Relaxed structures: R-3 CaSnO3(10-14) on P4/nmm CaHI(001)

2 cells of CaSnO3(10-14) on 6 of CaHI(001), with [1-210] along [110]; the film is strained by +4.6% and +3.1% in the plane and −3.1% along its normal. The learned potential PET-MAD placed the film on the substrate, for up to three pairs of terminations. DFT then relaxed up to 6 Å on each side of the interface, with the rest of the substrate held and the rest of the film rigid, and the same atoms of each slab alone.

The interface (64 Ca, 36 H, 36 I, 84 O and 28 Sn atoms), relaxed in r2SCAN+rVV10:
248
Lattice="4.0116 4.0116 0 -12.0348 12.0348 0 0 0 60.48" pbc="T T F"
I -2.003 4.011 7.77
I 2.009 4.011 7.77
I -6.014 8.022 7.77
I -2.003 8.022 7.77
I -10.026 12.034 7.77
I -6.014 12.034 7.77
Ca 0.002 2.004 9.362
Ca -4.01 6.016 9.362
Ca 0.002 6.016 9.362
Ca -8.021 10.027 9.362
Ca -4.01 10.027 9.362
Ca -8.021 14.039 9.362
H 0.002 0 10.575
H 2.004 2.005 10.575
H -4.009 4.011 10.575
H 0.002 4.011 10.575
H -2.008 6.017 10.575
H 2.004 6.017 10.575
H -8.021 8.023 10.575
H -4.01 8.023 10.575
H -6.019 10.028 10.575
H -2.008 10.028 10.575
H -8.021 12.035 10.575
H -6.019 14.04 10.575
Ca -2.006 4.012 11.787
Ca 2.006 4.012 11.787
Ca -6.017 8.023 11.787
Ca -2.006 8.023 11.787
Ca -10.029 12.035 11.787
Ca -6.017 12.035 11.787
I 0 2.006 13.359
I -4.012 6.017 13.359
I 0 6.017 13.359
I -8.023 10.029 13.359
I -4.012 10.029 13.359
I -8.023 14.04 13.359
I -2.006 4.012 16.544
I 2.006 4.012 16.544
I -6.017 8.023 16.544
I -2.006 8.023 16.544
I -10.029 12.035 16.544
I -6.017 12.035 16.544
Ca 0 2.006 18.116
Ca -4.012 6.017 18.116
Ca 0 6.017 18.116
Ca -8.023 10.029 18.116
Ca -4.012 10.029 18.116
Ca -8.023 14.04 18.116
H 0 0 19.33
H -2.006 2.006 19.33
H 2.006 2.006 19.33
H -4.012 4.012 19.33
H 0 4.012 19.33
H -6.017 6.017 19.33
H -2.006 6.017 19.33
H -8.023 8.023 19.33
H -4.012 8.023 19.33
H -10.029 10.029 19.33
H -6.017 10.029 19.33
H -8.023 12.035 19.33
Ca -2.006 4.012 20.545
Ca 2.006 4.012 20.545
Ca -6.017 8.023 20.545
Ca -2.006 8.023 20.545
Ca -10.029 12.035 20.545
Ca -6.017 12.035 20.545
I 0 2.006 22.117
I -4.012 6.017 22.117
I 0 6.017 22.117
I -8.023 10.029 22.117
I -4.012 10.029 22.117
I -8.023 14.04 22.117
I -2.006 4.012 25.302
I 2.006 4.012 25.302
I -6.017 8.023 25.302
I -2.006 8.023 25.302
I -10.029 12.035 25.302
I -6.017 12.035 25.302
Ca -4.009 6.016 26.78
Ca -0.007 2.002 26.881
Ca 0 6.009 26.893
Ca -8.028 10.039 26.893
Ca -4.01 10.039 26.876
Ca -8.029 14.047 26.859
H -4.008 4.052 28.024
H -5.961 6.025 28.025
H -2.056 6.01 28.034
H -8.022 8.034 28.05
H -4.011 7.98 28.033
H 2.009 2.014 28.127
H -0.003 3.993 28.089
H 3.996 4.001 28.124
H 2.008 6.006 28.087
H -6.013 10.038 28.056
H -8.028 12.075 28.1
H -6.051 14.049 28.09
Ca -5.993 8.015 29.221
Ca -2.005 8.029 29.175
Ca -2.039 4.026 29.258
Ca -10.033 12.035 29.281
Ca -5.996 12.024 29.314
Ca 1.97 4.023 29.366
I -0.092 6.091 30.711
I -3.927 9.992 30.698
I -8.015 10.023 30.762
I -0.044 2.005 30.874
I -4.019 5.989 30.984
I -7.995 14.046 30.992
O 0.934 4.665 33.134
O -5.589 10.983 33.129
O -4.192 8.219 33.717
O -1.75 3.614 33.83
O -10.067 13.937 33.85
O -7.928 9.748 33.985
Sn 0.295 2.992 34.126
Sn -5.899 9.169 34.091
Ca -8.667 11.928 34.144
Ca -2.558 5.713 34.154
Ca -2.339 9.271 34.382
Ca -8.287 15.249 34.438
Sn 1.183 6.041 34.596
Sn -4.963 12.143 34.634
O -0.764 7 34.718
O -6.926 7.446 34.794
O -6.869 13.138 34.806
O -0.798 1.398 34.917
O 0.682 4.226 35.708
O -5.384 10.284 35.703
O -4.137 5.607 35.794
O -10.17 11.638 35.839
O -2.757 2.855 36.539
O -2.65 8.42 36.558
O -8.817 8.839 36.607
O -8.682 14.467 36.634
Sn -0.605 7.749 36.74
Sn -6.643 13.782 36.793
Ca -3.492 10.642 37.041
Ca 2.563 4.604 37.082
Ca -0.848 3.96 37.301
Ca -6.909 10 37.299
Sn -3.705 6.819 37.446
Sn -9.726 12.845 37.457
O -1.664 6.16 37.611
O -7.695 12.184 37.65
O 0.452 1.719 37.735
O -5.563 7.719 37.719
O -4.157 4.911 38.406
O -10.175 10.929 38.406
O 1.087 4.338 38.738
O -4.931 10.356 38.738
O -3.503 7.541 39.427
O -9.52 13.558 39.427
O -1.412 3.12 39.479
O -7.429 9.137 39.479
Sn 0.642 2.443 39.68
Sn -5.375 8.46 39.68
Ca -2.225 5.316 39.879
Ca -8.242 11.334 39.879
Ca -1.591 8.692 40.151
Ca -7.608 14.709 40.151
Sn 1.558 5.547 40.35
Sn -4.459 11.564 40.35
O -0.399 0.856 40.551
O -0.314 6.466 40.603
O -6.416 6.874 40.551
O -6.331 12.483 40.603
O 1.114 3.651 41.291
O -4.903 9.669 41.291
O -3.671 5.084 41.624
O -9.688 11.101 41.624
O -2.243 2.269 42.313
O -8.261 8.287 42.313
O -2.157 7.877 42.365
O -8.175 13.895 42.365
Sn -0.104 7.2 42.566
Sn -6.121 13.218 42.566
Ca 3.047 4.056 42.764
Ca -2.971 10.073 42.764
Ca -0.331 3.42 43.037
Ca -6.348 9.438 43.037
Sn -3.199 6.293 43.236
Sn -9.216 12.31 43.236
O -1.145 5.614 43.436
O -7.162 11.631 43.436
O 0.946 1.194 43.489
O -5.071 7.212 43.489
O -3.643 4.397 44.177
O -9.661 10.415 44.177
O 1.601 3.824 44.51
O -4.417 9.841 44.51
O -2.989 7.027 45.199
O -9.006 13.044 45.199
O -0.897 2.606 45.251
O -6.915 8.623 45.251
Sn 1.156 1.929 45.452
Sn -4.861 7.946 45.452
Ca -1.711 4.802 45.65
Ca -7.728 10.819 45.65
Ca -1.077 8.178 45.923
Ca -7.094 14.195 45.923
Sn 2.072 5.033 46.122
Sn -3.945 11.05 46.122
O 0.115 0.342 46.322
O -5.902 6.359 46.322
O 0.201 5.952 46.375
O -5.817 11.969 46.375
O 1.628 3.137 47.063
O -4.389 9.155 47.063
O -3.157 4.57 47.396
O -9.174 10.587 47.396
O -1.746 1.748 48.076
O -7.763 7.765 48.076
O -1.629 7.337 48.177
O -7.646 13.354 48.177
Sn 0.408 6.668 48.348
Sn -5.609 12.685 48.348
Ca -2.446 9.521 48.532
Ca -8.463 15.538 48.532
Ca 0.179 2.843 48.746
Ca -5.838 8.86 48.746
Sn -2.691 5.742 49.036
Sn -8.709 11.759 49.036
O -0.643 5.055 49.196
O -4.539 6.648 49.242
O -6.66 11.072 49.196
O -10.556 12.666 49.242
O -3.155 3.864 49.98
O -9.172 9.882 49.98
O 2.023 3.239 50.118
O -3.994 9.256 50.118
O -0.453 2.036 50.969
O -2.484 6.411 51.049
O -6.47 8.053 50.969
O -8.501 12.429 51.049
Sn -4.426 7.399 51.224
Sn -10.443 13.416 51.224
Ca -0.978 4.241 51.354
Ca -6.996 10.258 51.354
Ca -0.674 7.641 51.635
Ca -6.691 13.659 51.635
Sn 2.489 4.397 51.74
Sn -3.528 10.414 51.74
O -5.474 5.779 51.909
O -11.492 11.796 51.909
O 0.791 5.475 52.054
O -5.226 11.492 52.054
O 2.025 2.654 52.71
O -3.992 8.671 52.71

The strained slab of R-3 CaSnO3(10-14) alone (28 Ca, 84 O and 28 Sn atoms), relaxed in r2SCAN+rVV10:
140
Lattice="4.0116 4.0116 0 -12.0348 12.0348 0 0 0 33.6" pbc="T T F"
O 0.676 4.838 7.004
O -5.342 10.857 7.002
O 1.916 2.031 7.657
O -4.103 8.05 7.656
O -1.835 3.705 7.791
O -7.853 9.723 7.792
Sn 0.223 3.095 7.973
Sn -5.795 9.114 7.973
Ca -2.62 5.851 8.07
Ca -8.638 11.869 8.07
Ca -2.326 9.264 8.349
Ca -8.342 15.28 8.35
Sn 1.128 6.104 8.487
Sn -4.89 12.121 8.487
O -0.839 1.442 8.739
O -0.815 7.087 8.656
O -6.856 7.461 8.739
O -6.833 13.105 8.656
O 0.689 4.243 9.591
O -5.329 10.26 9.591
O -4.155 5.628 9.722
O -10.173 11.646 9.722
O -2.778 2.845 10.461
O -2.66 8.446 10.506
O -8.796 8.862 10.46
O -8.678 14.464 10.507
Sn -0.612 7.763 10.665
Sn -6.629 13.78 10.665
Ca 2.539 4.642 10.962
Ca -3.479 10.66 10.961
Ca -0.855 3.975 11.181
Ca -6.873 9.993 11.181
Sn -3.709 6.833 11.357
Sn -9.726 12.85 11.357
O -1.671 6.167 11.519
O -7.689 12.184 11.519
O 0.452 1.72 11.628
O -5.565 7.737 11.628
O -4.157 4.919 12.304
O -10.174 10.937 12.304
O 1.087 4.346 12.637
O -4.93 10.364 12.637
O -3.503 7.549 13.326
O -9.52 13.566 13.326
O -1.411 3.128 13.378
O -7.429 9.146 13.378
Sn 0.643 2.451 13.579
Sn -5.375 8.468 13.579
Ca -2.225 5.324 13.777
Ca -8.242 11.341 13.777
Ca -1.591 8.7 14.05
Ca -7.608 14.717 14.05
Sn 1.559 5.555 14.249
Sn -4.459 11.572 14.249
O -0.399 0.864 14.449
O -6.416 6.882 14.449
O -0.313 6.474 14.502
O -6.331 12.491 14.502
O 1.114 3.659 15.19
O -4.903 9.677 15.19
O -3.67 5.092 15.523
O -9.688 11.11 15.523
O -2.243 2.277 16.212
O -8.26 8.295 16.212
O -2.157 7.886 16.264
O -8.174 13.903 16.264
Sn -0.103 7.208 16.465
Sn -6.12 13.226 16.465
Ca 3.047 4.064 16.663
Ca -2.97 10.082 16.663
Ca -0.331 3.428 16.936
Ca -6.348 9.446 16.936
Sn -3.199 6.301 17.135
Sn -9.216 12.318 17.135
O -1.144 5.622 17.335
O -7.162 11.639 17.335
O 0.947 1.202 17.388
O -5.071 7.22 17.388
O -3.643 4.405 18.076
O -9.66 10.422 18.076
O 1.601 3.832 18.409
O -4.416 9.85 18.409
O -0.897 2.614 19.149
O -2.989 7.035 19.098
O -6.914 8.631 19.149
O -9.006 13.052 19.098
Sn 1.157 1.937 19.351
Sn -4.861 7.954 19.351
Ca -1.71 4.81 19.549
Ca -7.728 10.827 19.549
Ca -1.077 8.186 19.822
Ca -7.094 14.203 19.822
Sn 2.073 5.041 20.02
Sn -3.944 11.058 20.02
O 0.116 0.35 20.221
O -5.902 6.367 20.221
O 0.201 5.96 20.274
O -5.816 11.977 20.274
O 1.629 3.145 20.962
O -4.389 9.162 20.962
O -3.156 4.578 21.294
O -9.174 10.595 21.294
O -1.746 1.756 21.975
O -7.763 7.773 21.975
O -1.628 7.345 22.076
O -7.646 13.362 22.076
Sn 0.408 6.676 22.246
Sn -5.609 12.693 22.246
Ca -2.445 9.529 22.431
Ca -8.463 15.546 22.431
Ca 0.18 2.851 22.645
Ca -5.838 8.868 22.645
Sn -2.691 5.75 22.934
Sn -8.708 11.768 22.934
O -0.642 5.063 23.095
O -4.539 6.656 23.141
O -6.66 11.08 23.095
O -10.556 12.674 23.141
O -3.154 3.872 23.879
O -9.172 9.89 23.879
O 2.024 3.247 24.017
O -3.994 9.264 24.017
O -0.452 2.044 24.867
O -2.484 6.419 24.948
O -6.47 8.061 24.867
O -8.501 12.437 24.948
Sn -4.425 7.407 25.123
Sn -10.442 13.424 25.123
Ca -0.978 4.249 25.252
Ca -6.995 10.266 25.252
Ca -0.674 7.649 25.534
Ca -6.691 13.666 25.534
Sn 2.49 4.405 25.638
Sn -3.528 10.422 25.638
O -5.474 5.787 25.808
O -11.491 11.804 25.808
O 0.791 5.483 25.953
O -5.226 11.5 25.953
O 2.025 2.662 26.609
O -3.992 8.679 26.609
